Relaxed surfaces of LiPtZn3 (P213)

Miller indices refer to the conventional cell with roughly a = 6.5 Å. A slab's termination, or an adsorbate's site, needn't be the most stable one. Unless it was free, the lattice is the bulk crystal's, which may come from another functional.

A (100) slab (8 Li, 8 Pt and 24 Zn atoms), relaxed in r2SCAN:
40
Lattice="6.5348 0 0 0 6.5348 0 0 0 26.5625" pbc="T T F"
Li 0.325 0.404 6.919
Zn 5.904 4.22 7.324
Zn 1.494 2.834 7.827
Zn 2.982 0.65 8.008
Pt 5.174 1.962 8.18
Zn 3.627 4.112 8.598
Pt 1.3 5.237 8.675
Zn 5.249 6.088 9.113
Zn 0.756 1.137 9.562
Li 6.22 3.558 9.779
Li 2.887 6.144 10.405
Zn 4.072 2.043 10.468
Zn 2.052 3.671 10.819
Zn 0.334 5.695 11.241
Pt 4.558 4.555 11.294
Pt 1.885 1.334 11.884
Zn 6.093 2.415 12.127
Zn 4.474 0.333 12.461
Li 3.594 2.895 12.932
Zn 2.366 5.284 12.903
Li 0.326 0.372 13.631
Zn 5.634 4.518 13.659
Zn 1.207 2.935 14.101
Zn 2.826 0.852 14.435
Pt 5.152 1.933 14.678
Zn 3.602 4.107 15.322
Pt 1.29 5.247 15.268
Zn 5.319 6.132 15.744
Zn 0.805 1.225 16.094
Li 6.154 3.658 16.158
Li 2.952 6.244 16.783
Zn 4.024 2.13 17.001
Zn 1.982 3.714 17.449
Pt 4.567 4.566 17.888
Zn 0.36 5.691 17.965
Pt 1.907 1.305 18.383
Zn 6.249 2.617 18.554
Zn 4.761 0.433 18.736
Zn 2.636 5.583 19.238
Li 3.593 2.864 19.644

A (111) slab (12 Li, 12 Pt and 36 Zn atoms), relaxed in r2SCAN with the first 20 atoms held:
60
Lattice="9.2416 0 0 4.6208 8.0035 0 0 0 24.8581" pbc="T T F"
Li 7.457 3.698 10.883
Li 11.552 4.609 10.883
Li 8.716 7.7 10.883
Pt 9.242 5.336 11.465
Zn 9.863 2.639 11.573
Zn 6.596 6.145 11.573
Zn 11.266 7.222 11.573
Li 0 0 11.741
Pt 2.31 0.791 12.233
Pt 7.401 1.605 12.233
Pt 4.151 5.607 12.233
Zn 4.956 1.163 12.96
Zn 3.15 3.13 12.96
Zn 5.757 3.711 12.96
Zn 8.392 3.876 13.427
Zn 10.93 5.33 13.427
Zn 8.402 6.801 13.427
Zn 9.528 1.522 13.975
Zn 5.795 6.995 13.975
Zn 12.402 7.49 13.975
Li 8.616 2.379 6.867
Li 12.115 6.273 6.867
Li 6.993 7.356 6.867
Li 4.621 2.668 7.559
Pt 0 0 7.837
Zn 6.668 0.717 7.902
Zn 1.908 1.87 7.902
Zn 5.287 5.416 7.902
Pt 4.16 0.299 8.546
Pt 6.903 3.453 8.546
Pt 2.8 4.252 8.546
Zn 9.559 3.859 9.081
Zn 7.805 5.799 9.081
Zn 10.362 6.348 9.081
Zn 8.42 1.552 9.675
Zn 12.929 6.516 9.675
Zn 6.376 7.938 9.675
Zn 5.78 1.664 10.214
Zn 3.172 2.166 10.214
Zn 4.91 4.174 10.214
Li 2.864 0.961 14.635
Li 6.977 2 14.635
Li 4.021 5.042 14.635
Pt 4.621 2.668 15.139
Zn 11.115 3.425 15.232
Zn 6.651 4.668 15.232
Zn 9.959 7.913 15.232
Li 9.242 5.336 15.423
Pt 8.747 2.822 16.25
Pt 11.666 6.164 16.25
Pt 7.312 7.021 16.25
Zn 7.768 0.499 16.716
Zn 1.17 1.027 16.716
Zn 4.925 6.477 16.716
Zn 3.81 1.236 17.065
Zn 6.266 2.681 17.065
Zn 3.787 4.086 17.065
Zn 10.418 4.323 17.542
Zn 7.777 4.823 17.542
Zn 9.531 6.861 17.542

A (110) slab (12 Li, 12 Pt and 36 Zn atoms), relaxed in r2SCAN:
60
Lattice="6.5348 0 0 0 9.2416 0 0 0 28.0434" pbc="T T F"
Zn 2.636 8.389 7.492
Li 6.196 5.211 7.681
Zn 3.892 3.369 7.798
Zn 3.451 5.986 8.045
Zn 4.382 0.852 8.06
Pt 2.023 1.701 8.382
Li 0.256 9.107 8.367
Zn 6.163 2.539 8.934
Pt 1.26 6.816 8.943
Zn 1.78 4.185 9.094
Zn 5.269 7.237 9.521
Pt 4.679 4.642 9.911
Zn 2.853 8.932 10.003
Li 3.609 2.321 10.22
Pt 5.27 0.4 10.5
Li 2.986 6.368 10.625
Zn 1.151 1.464 10.834
Zn 0.338 5.424 10.944
Zn 0.728 8.029 11.232
Zn 5.708 2.954 11.649
Zn 2.476 4.064 11.718
Zn 4.203 8.092 12.296
Zn 4.589 5.437 12.491
Zn 3.737 1.444 12.65
Li 6.193 0.55 12.86
Pt 2.023 6.473 12.872
Pt 1.397 2.304 13.251
Li 0.44 4.611 13.426
Zn 6.235 7.208 13.731
Zn 2.099 8.903 13.735
Zn 5.367 2.649 14.308
Zn 2.968 4.344 14.312
Li 3.708 6.941 14.618
Pt 4.664 0.006 14.793
Li 2.925 1.76 15.184
Pt 5.291 5.079 15.171
Zn 0.47 0.866 15.393
Zn 1.321 6.115 15.553
Zn 0.935 3.46 15.748
Zn 5.744 7.488 16.326
Zn 2.44 8.598 16.395
Zn 3.995 3.523 16.811
Zn 3.606 6.128 17.1
Zn 4.418 0.847 17.21
Li 6.253 5.184 17.418
Pt 2.003 1.91 17.543
Li 0.341 9.231 17.823
Zn 6.121 2.62 18.041
Pt 1.412 6.91 18.132
Zn 2.001 4.315 18.523
Zn 5.048 7.367 18.95
Pt 4.528 4.736 19.1
Zn 2.895 9.013 19.11
Pt 5.291 0.609 19.661
Li 3.524 2.445 19.677
Zn 1.114 1.459 19.983
Zn 0.183 5.566 19.998
Zn 0.624 8.183 20.246
Li 2.929 6.341 20.363
Zn 5.903 3.163 20.551

A (221) slab (20 Li, 20 Pt and 60 Zn atoms), relaxed in r2SCAN with the first 33 atoms held:
100
Lattice="9.2416 0 0 4.6208 13.8624 0 0 0 24.9743" pbc="T T F"
Pt 9.242 8.315 10.492
Zn 8.392 1.283 10.599
Zn 9.577 12.408 10.888
Pt 4.151 8.785 11.157
Zn 9.863 5.75 11.329
Li 4.095 2.73 11.467
Zn 4.907 13.029 11.767
Zn 8.402 10.259 11.981
Li 9.242 3.256 12.21
Pt 7.401 4.934 12.246
Zn 6.645 2.458 12.26
Zn 12.402 11.071 12.321
Li 11.552 13.618 12.308
Zn 5.757 7.158 12.373
Zn 10.93 8.843 12.382
Pt 2.31 4.151 12.467
Zn 3.15 6.599 12.531
Zn 5.795 10.595 12.456
Zn 1.975 1.422 12.554
Li 7.457 12.742 12.556
Pt 4.621 0.613 12.67
Zn 8.392 7.444 12.777
Zn 4.956 4.706 13.066
Pt 8.772 1.083 13.335
Zn 9.863 11.911 13.508
Li 4.095 8.891 13.645
Zn 9.528 5.328 13.945
Zn 3.782 2.558 14.16
Zn 6.645 8.619 14.439
Li 9.242 9.417 14.388
Pt 7.401 11.095 14.424
Zn 7.781 3.37 14.499
Li 6.931 5.917 14.486
Li 8.703 4.24 6.803
Li 2.225 1.355 7.445
Li 4.575 4.896 7.427
Li 7.691 0.234 7.539
Zn 4.861 0.618 7.763
Zn 1.877 3.964 8.031
Zn 12.524 10.97 8.005
Pt 2.58 6.427 8.123
Zn 6.763 7.913 8.077
Zn 4.103 8.612 8.107
Zn 5.938 10.417 8.118
Zn 7.758 12.631 8.068
Zn 6.63 2.79 8.151
Zn 10.781 8.78 8.167
Zn 10.261 12.139 8.17
Pt 6.973 5.42 8.316
Pt 9.219 2.195 8.406
Zn 9.269 6.596 8.456
Li 8.545 10.158 8.855
Pt 4.114 2.689 8.953
Zn 5.285 13.486 9.012
Zn 4.865 6.751 9.604
Zn 8.422 4.062 9.906
Pt 12.057 12.801 9.884
Zn 3.152 4.889 10.144
Zn 5.753 1.023 10.245
Li 11.556 7.438 10.246
Zn 11.094 10.29 10.226
Li 4.553 11.021 10.174
Zn 3.113 0.417 10.344
Zn 1.725 2.615 10.254
Zn 5.747 4.336 10.308
Pt 6.927 11.776 10.262
Li 7.433 6.604 10.416
Zn 6.612 9.116 10.419
Zn 5.898 13.384 14.43
Zn 1.164 2.896 14.549
Zn 6.231 1.269 14.573
Li 2.85 5.024 14.677
Zn 11.15 7.538 14.679
Pt 11.622 10.357 14.731
Pt 4.627 6.774 14.814
Zn 12.331 12.829 14.791
Zn 4.903 10.909 14.957
Zn 8.471 13.589 15.045
Li 8.733 1.12 15.73
Pt 8.74 7.164 15.771
Zn 5.184 4.037 15.851
Zn 9.567 11.375 16.105
Zn 3.81 8.69 16.322
Pt 10.592 13.618 16.544
Zn 1.952 1.007 16.625
Pt 2.649 3.464 16.57
Zn 6.274 7.452 16.693
Zn 10.428 8.959 16.668
Zn 7.912 9.498 16.682
Pt 7.058 2.557 16.805
Zn 7.696 5.019 16.799
Zn 10.352 5.533 16.752
Pt 5.104 12.752 16.757
Zn 3.679 5.839 16.953
Li 4.558 1.76 17.291
Zn 9.485 3.075 17.326
Li 12.116 11.384 17.291
Zn 5.615 10.306 17.374
Li 7.578 12.366 17.425
Zn 8.02 0.391 17.877

A (201) slab (16 Li, 16 Pt and 48 Zn atoms), relaxed in r2SCAN:
80
Lattice="6.5348 0 0 0 14.6122 0 0 0 26.3736" pbc="T T F"
Li 0.355 0.307 6.932
Li 6.263 10.744 7.366
Zn 3.405 11.467 7.534
Zn 3.937 8.914 7.984
Zn 3.13 14.593 7.973
Pt 1.348 12.751 8.058
Zn 4.852 3.771 8.36
Zn 5.382 13.234 8.576
Pt 5.201 1.214 8.72
Zn 0.687 2.763 8.695
Zn 4.421 6.435 8.733
Zn 2.491 4.812 8.765
Pt 2.058 7.498 9.004
Zn 1.746 10.082 8.99
Zn 6.156 8.379 9.288
Pt 4.79 10.817 9.605
Zn 0.921 0.078 9.702
Li 0.236 5.761 9.658
Li 3.062 12.648 9.782
Zn 3.633 2.68 10.333
Zn 0.428 11.941 10.348
Li 3.683 8.626 10.503
Zn 4.195 0.2 10.878
Li 6.179 1.971 10.949
Pt 1.392 3.805 10.884
Zn 2.961 6.024 11.048
Zn 1.218 8.023 11.419
Pt 5.305 6.949 11.492
Zn 2.547 10.775 11.477
Zn 5.352 4.386 11.585
Zn 5.761 9.719 11.742
Zn 4.633 12.352 11.828
Pt 2.009 13.504 11.799
Zn 2.089 1.435 12.03
Zn 6.232 14.406 12.532
Li 2.977 3.886 12.749
Zn 0.899 5.673 12.697
Pt 4.652 2.073 12.916
Li 0.454 11.888 12.963
Zn 3.713 8.595 13.08
Zn 0.446 3.095 13.294
Li 3.722 14.414 13.41
Pt 1.385 9.617 13.458
Li 6.245 7.804 13.625
Zn 4.167 6.017 13.676
Zn 2.965 11.896 13.842
Zn 5.356 10.255 14.344
Zn 1.366 13.95 14.546
Zn 2.494 1.971 14.631
Pt 5.276 12.798 14.575
Zn 2.085 7.304 14.789
Zn 5.815 0.915 14.896
Pt 2.037 4.74 14.881
Zn 4.485 3.667 14.954
Zn 6.228 5.666 15.326
Li 2.911 9.719 15.425
Pt 4.659 7.885 15.49
Zn 0.927 11.49 15.495
Li 0.416 3.064 15.871
Zn 0.365 9.01 16.041
Zn 3.695 14.361 16.025
Li 6.33 13.654 16.592
Li 3.503 5.929 16.715
Zn 4.188 11.612 16.672
Pt 1.523 0.872 16.769
Zn 2.888 3.311 17.085
Zn 5.013 1.608 17.384
Pt 5.326 4.192 17.369
Zn 1.153 5.254 17.64
Zn 5.758 6.878 17.609
Zn 3.955 8.927 17.678
Pt 1.933 10.475 17.653
Zn 2.115 13.068 17.798
Zn 1.584 7.919 18.013
Pt 4.616 13.551 18.315
Zn 0.669 2.776 18.389
Zn 6.397 11.709 18.401
Zn 0.138 0.223 18.839
Li 2.996 0.946 19.008
Li 3.623 11.383 19.441

A (210) slab (16 Li, 16 Pt and 48 Zn atoms), relaxed in r2SCAN:
80
Lattice="6.5348 0 0 0 14.6122 0 0 0 26.0089" pbc="T T F"
Li 0.506 8.467 7.341
Zn 4.359 9.718 7.299
Pt 4.631 3.674 7.846
Zn 3.966 12.163 7.757
Pt 2.03 10.493 7.976
Li 2.699 5.35 8.061
Zn 5.201 6.149 8.109
Li 6.285 13.629 8.247
Zn 5.915 1.641 8.436
Zn 0.386 4.283 8.59
Zn 2.905 8.037 8.601
Zn 6.177 10.965 8.721
Zn 3.618 0.164 8.833
Zn 2.497 2.583 8.768
Pt 5.325 8.385 9.306
Zn 1.991 12.661 9.325
Zn 0.88 6.728 9.522
Pt 1.259 0.555 9.764
Li 3.638 10.34 9.799
Zn 1.167 9.305 10.105
Pt 4.64 12.651 10.214
Zn 4.445 3.875 10.267
Pt 1.977 4.677 10.604
Zn 4.049 6.478 10.627
Li 0.413 2.742 10.677
Zn 5.305 0.563 10.853
Zn 5.663 10.48 11.328
Zn 0.365 13.135 11.318
Li 2.909 14.122 11.362
Zn 2.867 2.17 11.458
Li 6.113 7.832 11.66
Zn 2.409 11.528 11.729
Zn 6.218 5.165 11.769
Zn 3.652 8.773 11.838
Zn 2.016 6.693 12.271
Pt 5.236 2.627 12.433
Zn 0.833 0.881 12.505
Li 3.601 4.554 12.563
Pt 1.305 9.369 12.654
Zn 4.523 12.636 12.875
Zn 1.256 3.438 13.134
Pt 4.573 6.705 13.355
Li 0.334 11.519 13.446
Zn 4.1 0.58 13.504
Pt 1.968 13.447 13.576
Zn 5.283 9.381 13.738
Zn 0.384 7.301 14.17
Zn 2.951 10.908 14.24
Zn 5.676 4.545 14.28
Li 2.845 8.241 14.349
Li 6.176 1.951 14.647
Zn 6.135 13.903 14.551
Zn 3.633 2.938 14.691
Zn 2.396 5.593 14.68
Zn 2.037 0.898 15.156
Li 3.681 13.332 15.332
Zn 0.781 9.596 15.382
Pt 5.244 11.396 15.405
Zn 1.177 12.198 15.742
Pt 1.373 3.423 15.795
Zn 4.434 6.769 15.904
Pt 4.527 0.906 16.244
Li 0.371 5.733 16.21
Zn 4.148 9.345 16.487
Zn 5.259 3.413 16.684
Pt 2.057 7.688 16.703
Zn 0.351 1.297 17.176
Zn 5.764 13.491 17.241
Zn 2.909 5.109 17.288
Zn 6.172 8.037 17.408
Zn 3.653 11.791 17.419
Zn 2.647 14.432 17.573
Li 3.018 2.444 17.762
Zn 1.934 9.925 17.9
Li 5.967 10.724 17.947
Pt 5.297 5.581 18.033
Pt 1.364 12.399 18.163
Zn 0.699 3.91 18.252
Zn 1.092 6.356 18.71
Li 3.773 7.607 18.668
